Relaxed structures from a DFT study of EtOH adsorbed on a free monolayer of MoS2, with one top S in 16 missing

They can include metastable forms and reference structures, such as a clean host or a free molecule. Learned potentials proposed many of the starting structures, and made any amorphous part.

A slab (C2H6Mo16OS31), relaxed in r2SCAN+rVV10 with the first atom held:
56
Lattice="12.6927 0 0 -6.3464 10.9922 0 0 0 24" pbc="T T F"
S 1.587 0.916 5.052
S 6.33 9.173 5
S 4.749 0.933 5.103
S 7.914 0.933 5.103
S 11.074 0.915 5.052
S -0.016 3.678 5.078
S 3.168 3.673 5.093
S 6.331 3.674 5.103
S 9.494 3.673 5.093
S -1.605 6.428 5.078
S 1.574 6.428 5.079
S 4.771 6.423 5.056
S 7.891 6.423 5.057
S -3.194 9.195 5.051
S -0.014 9.185 5.091
S 3.166 9.197 5.052
Mo -0.017 1.817 6.608
Mo 3.154 1.835 6.646
Mo 9.51 1.835 6.646
Mo -1.607 4.593 6.635
Mo 1.576 4.592 6.635
Mo 4.751 4.604 6.646
Mo 7.911 4.604 6.647
Mo -0.015 7.348 6.635
Mo -3.217 7.357 6.609
Mo 3.186 7.359 6.609
Mo 6.331 7.401 6.577
Mo -4.825 10.064 6.563
Mo -1.613 10.091 6.644
Mo 1.584 10.091 6.645
Mo 4.794 10.066 6.568
Mo 6.331 1.847 6.663
S 1.522 0.859 8.164
S 4.734 0.923 8.21
S 7.929 0.923 8.21
S 11.138 0.858 8.165
S -0.016 3.657 8.174
S 3.154 3.681 8.199
S 6.331 3.692 8.212
S 9.508 3.68 8.2
S -1.622 6.438 8.175
S 1.591 6.439 8.175
S 4.782 6.5 8.163
S 7.879 6.499 8.164
S -3.275 9.172 8.16
S -0.015 9.17 8.198
S 3.246 9.173 8.163
H 6.801 9.747 9.655
O 6.352 8.948 9.953
H 6.341 6.456 10.867
H -4.648 8.262 10.947
C 6.989 8.489 11.148
C 6.262 7.251 11.611
H 5.205 7.468 11.769
H 6.952 9.268 11.919
H 6.688 6.889 12.547

A slab (C2H6Mo16OS31), relaxed in r2SCAN+rVV10 with the first atom held:
56
Lattice="12.6927 0 0 -6.3464 10.9922 0 0 0 24" pbc="T T F"
S 1.587 0.916 5.052
S 11.076 0.914 5.047
S 4.768 6.424 5.048
S 7.896 6.423 5.047
S -3.196 9.199 5.05
S 6.33 9.177 4.998
S 4.747 0.934 5.099
S 7.913 0.933 5.096
S -0.015 3.679 5.073
S 3.168 3.674 5.088
S 6.33 3.675 5.096
S 9.496 3.676 5.083
S -1.603 6.432 5.073
S 1.575 6.431 5.075
S -0.015 9.188 5.089
S 3.167 9.2 5.051
Mo -0.019 1.819 6.604
Mo 3.154 1.839 6.644
Mo 9.509 1.839 6.637
Mo -1.606 4.595 6.628
Mo 1.577 4.594 6.631
Mo 4.752 4.606 6.64
Mo 7.912 4.605 6.637
Mo -3.216 7.36 6.604
Mo -0.015 7.351 6.632
Mo 3.187 7.362 6.605
Mo 6.333 7.398 6.565
Mo -4.825 10.063 6.565
Mo -1.614 10.093 6.643
Mo 1.584 10.094 6.643
Mo 4.794 10.067 6.569
Mo 6.331 1.848 6.657
S 1.522 0.861 8.159
S 4.735 0.926 8.207
S 7.93 0.928 8.205
S 11.13 0.866 8.159
S -0.017 3.66 8.169
S 3.155 3.684 8.195
S 6.332 3.693 8.204
S 9.508 3.682 8.191
S -1.621 6.439 8.17
S 1.592 6.441 8.171
S 4.786 6.503 8.158
S 7.881 6.497 8.157
S -3.276 9.171 8.16
S -0.014 9.173 8.196
S 3.247 9.175 8.162
H 6.597 8.583 9.688
H -5.991 10.845 10.328
C 6.473 8.943 10.719
O 6.013 10.292 10.711
H 4.477 8.187 10.949
H 7.451 8.87 11.214
H 5.748 7.053 11.437
C 5.449 8.103 11.441
H 5.341 8.434 12.475

A slab (C2H6Mo16OS31), relaxed in r2SCAN+rVV10 with the first atom held:
56
Lattice="12.6927 0 0 -6.3464 10.9922 0 0 0 24" pbc="T T F"
S 1.587 0.916 5.052
S 11.074 0.92 5.048
S 6.33 9.177 5.004
S 4.746 0.934 5.103
S 7.911 0.934 5.101
S -0.016 3.681 5.077
S 3.166 3.675 5.092
S 6.329 3.676 5.102
S 9.493 3.677 5.09
S -1.608 6.433 5.08
S 1.571 6.43 5.079
S 4.768 6.424 5.055
S 7.891 6.427 5.055
S -3.199 9.2 5.055
S -0.018 9.188 5.092
S 3.16 9.197 5.05
Mo -0.015 1.819 6.606
Mo 3.15 1.838 6.647
Mo 9.508 1.839 6.642
Mo -1.608 4.595 6.634
Mo 1.574 4.595 6.635
Mo 4.75 4.606 6.647
Mo 7.91 4.607 6.644
Mo -3.22 7.362 6.612
Mo -0.017 7.351 6.636
Mo 3.184 7.359 6.609
Mo 6.327 7.4 6.575
Mo -4.826 10.07 6.572
Mo -1.617 10.093 6.646
Mo 1.581 10.093 6.645
Mo 4.788 10.069 6.561
Mo 6.329 1.848 6.661
S 1.523 0.863 8.166
S 4.732 0.926 8.211
S 7.928 0.927 8.209
S 11.137 0.864 8.16
S -0.017 3.659 8.173
S 3.152 3.683 8.199
S 6.331 3.693 8.21
S 9.506 3.683 8.197
S -1.624 6.441 8.176
S 1.589 6.44 8.175
S 4.781 6.501 8.165
S 7.875 6.5 8.165
S -3.277 9.176 8.165
S -0.018 9.173 8.199
S 3.243 9.172 8.162
H 5.961 9.362 9.333
O 6.513 8.987 10.03
H 4.933 7.955 10.903
H 4.315 10.383 10.928
C 5.677 8.722 11.157
C 4.996 9.971 11.678
H 6.341 8.298 11.912
H 5.734 10.735 11.926
H 4.41 9.745 12.571

A slab (C2H6Mo16OS31), relaxed in r2SCAN+rVV10 with the first atom held:
56
Lattice="12.6927 0 0 -6.3464 10.9922 0 0 0 24" pbc="T T F"
S 1.587 0.916 5.052
S 4.752 6.465 4.921
S 3.155 9.251 4.928
S 4.75 0.99 5.005
S 7.921 0.993 4.988
S 11.1 0.98 4.96
S -0.01 3.718 4.984
S 3.165 3.718 4.989
S 6.339 3.734 4.988
S 9.509 3.736 4.976
S -1.61 6.494 4.983
S 1.561 6.476 4.965
S 7.923 6.49 4.951
S -0.022 9.245 4.989
S -3.239 9.28 5.048
S 6.367 9.251 4.973
Mo 6.291 7.421 6.442
Mo -0.009 1.885 6.545
Mo 9.514 1.903 6.53
Mo 1.576 4.648 6.532
Mo -1.6 4.651 6.533
Mo 4.753 4.665 6.531
Mo 7.923 4.661 6.528
Mo -3.198 7.415 6.54
Mo -0.013 7.404 6.531
Mo 3.175 7.41 6.488
Mo 1.59 10.148 6.533
Mo 4.751 10.095 6.458
Mo 3.179 1.907 6.569
Mo 6.341 1.908 6.551
Mo -1.585 10.163 6.567
Mo -4.829 10.11 6.658
S 11.11 0.914 8.055
S 1.576 1.019 8.12
S 4.767 0.999 8.124
S 7.941 0.986 8.094
S -0.014 3.733 8.088
S 9.51 3.739 8.09
S 3.17 3.763 8.099
S 6.342 3.755 8.092
S -1.602 6.485 8.086
S 1.592 6.495 8.064
S 7.863 6.542 8.051
S 4.76 6.557 8.063
S -3.152 9.218 8.118
S 0.017 9.227 8.098
S 3.227 9.207 8.066
H 6.042 8.854 8.634
O 6.731 9.521 8.808
C 7.124 9.461 10.205
H -4.86 10.276 10.344
H 7.644 8.515 10.382
H 5.195 8.806 10.917
H 5.408 10.565 10.895
C 5.909 9.615 11.088
H 6.207 9.582 12.137
